Relaxed crystal structures

Co8Ga (I4/mmm), relaxed in r2SCAN:
{"group": "I4/mmm", "cell": {"a": 7.51, "c": 3.543}, "sites": [["Co", "8h", 0.3279, 0.3279, 0], ["Co", "8i", 0.3391, 0, 0], ["Ga", "2a", 0, 0, 0]]}

Mn3Co4Ga (Imm2), relaxed in r2SCAN:
{"group": "Imm2", "cell": {"a": 4.034, "b": 4.053, "c": 11.954}, "sites": [["Mn", "2a", 0, 0, 0], ["Co", "2a", 0, 0, 0.2658], ["Ga", "2a", 0, 0, 0.4973], ["Mn", "2a", 0, 0, 0.7547], ["Mn", "2b", 0, 0.5, 0.1324], ["Co", "2b", 0, 0.5, 0.3748], ["Co", "2b", 0, 0.5, 0.6342], ["Co", "2b", 0, 0.5, 0.8715]]}
